Relaxed point defects in Ba2AuO3 (C2/m)

Each is one defect in a periodic cell, named by the atoms that it adds and removes. Nearby atoms may have rearranged, and its site needn't be the most stable one. Unless it was free, the lattice is the bulk crystal's, which may come from another functional.

One Ba vacancy (Au12Ba23O36), relaxed in r2SCAN+rVV10:
71
Lattice="-7.6711 -6.514 -5.6546 -15.3421 0 -11.3091 2.3206 0 -11.5449" pbc="T T T"
Au -18.337 -6.504 -25.688
O -18.336 -4.45 -25.699
O -20.384 -6.491 -24.084
O -14.74 -6.441 -23.988
Ba -18.99 -4.545 -22.859
Au -16.212 -6.491 -22.717
O -16.144 -4.467 -22.689
O -17.803 -6.466 -21.326
Ba -13.567 -1.915 -20.053
Au -19.398 -6.496 -19.971
Ba -10.616 -4.593 -19.997
O -13.533 -4.49 -19.999
O -10.684 -2.031 -20.044
O -19.42 -4.474 -19.938
Ba -16.529 -4.546 -19.907
O -20.874 -6.513 -18.676
O -15.604 -6.481 -18.358
O -9.717 -6.503 -18.385
Ba -8.201 -4.562 -17.216
Ba -11.315 -1.92 -17.195
Au -17.137 -6.497 -17.071
Au -11.227 -6.497 -17.092
Ba -14.182 -4.635 -17.082
O -11.252 -4.467 -17.132
O -14.182 -2.039 -17.082
O -8.624 -2.003 -17.109
O -17.112 -4.467 -17.032
Ba -20.162 -4.562 -16.948
O -18.647 -6.503 -15.779
O -12.76 -6.481 -15.805
O -7.49 -6.513 -15.487
Ba -5.853 -4.571 -14.472
Ba -3.095 -1.854 -14.493
Ba -11.835 -4.546 -14.256
O -11.749 -2.002 -14.327
Ba -8.803 -1.921 -14.284
Au -5.835 -0.019 -14.253
Au -8.965 -6.496 -14.192
Ba -17.748 -4.593 -14.166
O -14.83 -4.49 -14.164
O -8.944 -4.474 -14.225
O -5.885 -2.045 -14.08
Ba -14.796 -1.915 -14.11
O -10.56 -6.466 -12.837
Ba -0.645 -1.905 -11.572
O -12.219 -4.467 -11.474
O -9.49 -2.013 -11.456
Au -12.152 -6.491 -11.447
Au -6.511 -6.502 -11.427
O -6.511 -4.473 -11.427
O -3.531 -2.013 -11.398
Ba -6.511 -1.887 -11.427
Ba -15.342 -4.868 -11.309
Ba -9.374 -4.545 -11.304
O -15.342 -2.225 -11.309
Ba -12.376 -1.905 -11.282
Au -15.342 -0.183 -11.309
O -13.624 -6.441 -10.175
O -7.98 -6.491 -10.079
O -7.137 -2.045 -8.774
Ba -4.218 -1.921 -8.57
Au -7.186 -0.019 -8.601
Au -10.027 -6.504 -8.476
O -10.028 -4.45 -8.464
O -1.273 -2.002 -8.528
Ba -7.168 -4.571 -8.382
Ba -9.927 -1.854 -8.361
O -7.671 -4.687 -5.655
O -4.398 -2.003 -5.745
Ba -1.706 -1.92 -5.659
O -2.337 -2.031 -2.81
